Relaxed structures: I41/amd Sn(100) on Pm-3m ZrIr3(111)

3 cells of Sn(100) on 2 of ZrIr3(111), with [010] along [10-1]; the film is strained by +1.1% and −4.5% in the plane and +2.0% along its normal. The learned potential PET-MAD placed the film on the substrate, for up to three pairs of terminations. DFT then relaxed up to 6 Å on each side of the interface, with the rest of the substrate held and the rest of the film rigid, and the same atoms of each slab alone.

The interface (Ir36Sn24Zr12), relaxed in r2SCAN+rVV10:
72
Lattice="5.5759 0 0 0 9.6577 0 0 0 35.84" pbc="T T F"
Ir 0.003 1.609 6.61
Zr 2.792 1.608 6.606
Ir 1.392 4.019 6.61
Ir 4.181 4.023 6.609
Zr 0.004 6.437 6.606
Ir 2.791 6.438 6.61
Ir 4.18 8.848 6.61
Ir 1.393 8.852 6.609
Ir 1.399 0.811 8.821
Ir 4.178 0.807 8.821
Ir 2.787 3.213 8.82
Zr 5.571 3.222 8.805
Ir 1.391 5.636 8.821
Ir 4.187 5.639 8.821
Ir 5.575 8.042 8.82
Zr 2.783 8.051 8.805
Zr 0 0 11.102
Ir 2.788 0 11.102
Ir 1.394 2.414 11.102
Ir 4.182 2.414 11.102
Ir 0 4.829 11.102
Zr 2.788 4.829 11.102
Ir 1.394 7.243 11.102
Ir 4.182 7.243 11.102
Zr 2.791 1.606 13.349
Ir 0 1.609 13.394
Ir 1.386 4.021 13.377
Ir 4.182 4.025 13.382
Zr 0.003 6.438 13.354
Ir 2.79 6.441 13.401
Ir 4.178 8.85 13.385
Ir 1.402 8.854 13.386
Ir 1.402 0.821 15.645
Ir 2.767 3.232 15.636
Ir 0.002 8.059 15.65
Ir 4.176 0.808 15.65
Zr 5.552 3.251 15.662
Ir 1.391 5.634 15.652
Ir 4.19 5.654 15.668
Zr 2.781 8.065 15.689
Zr 0.033 0.01 17.806
Zr 2.814 4.82 17.816
Ir 1.374 2.414 17.879
Ir 4.115 2.389 17.873
Ir 1.386 7.21 17.888
Ir 4.218 7.263 17.899
Ir 2.81 0.005 18.155
Ir 0.011 4.843 18.15
Sn 5.329 2.915 20.13
Sn 2.533 1.903 20.187
Sn 4.265 6.066 20.307
Sn 1.506 8.394 20.271
Sn 4.319 9.036 20.422
Sn 1.511 5.41 20.452
Sn 4.542 3.255 23.123
Sn 1.754 1.512 23.155
Sn 4.494 6.44 23.246
Sn 1.693 7.987 23.232
Sn 4.512 0.057 23.266
Sn 1.718 4.709 23.273
Sn 1.69 1.722 26.209
Sn 4.478 3.052 26.208
Sn 1.69 4.941 26.209
Sn 4.478 6.271 26.208
Sn 1.69 8.16 26.209
Sn 4.478 9.49 26.208
Sn 4.477 0.088 29.183
Sn 1.691 1.472 29.182
Sn 4.477 3.307 29.183
Sn 1.691 4.691 29.182
Sn 4.477 6.526 29.183
Sn 1.691 7.91 29.182

The strained slab of I41/amd Sn(100) alone (Sn24), relaxed in r2SCAN+rVV10:
24
Lattice="5.5759 0 0 0 9.6577 0 0 0 22.4" pbc="T T F"
Sn 1.697 1.588 6.829
Sn 4.485 3.18 6.828
Sn 1.697 4.807 6.828
Sn 4.484 6.399 6.827
Sn 1.696 8.027 6.828
Sn 4.485 9.619 6.827
Sn 1.697 1.55 9.72
Sn 4.485 3.217 9.72
Sn 1.697 4.769 9.719
Sn 4.484 6.437 9.719
Sn 1.697 7.988 9.72
Sn 4.484 9.656 9.72
Sn 1.696 1.719 12.688
Sn 4.485 3.049 12.688
Sn 1.696 4.938 12.688
Sn 4.485 6.268 12.688
Sn 1.696 8.157 12.688
Sn 4.485 9.487 12.688
Sn 4.484 0.085 15.663
Sn 1.697 1.469 15.661
Sn 4.484 3.304 15.663
Sn 1.697 4.688 15.661
Sn 4.484 6.523 15.663
Sn 1.697 7.907 15.661
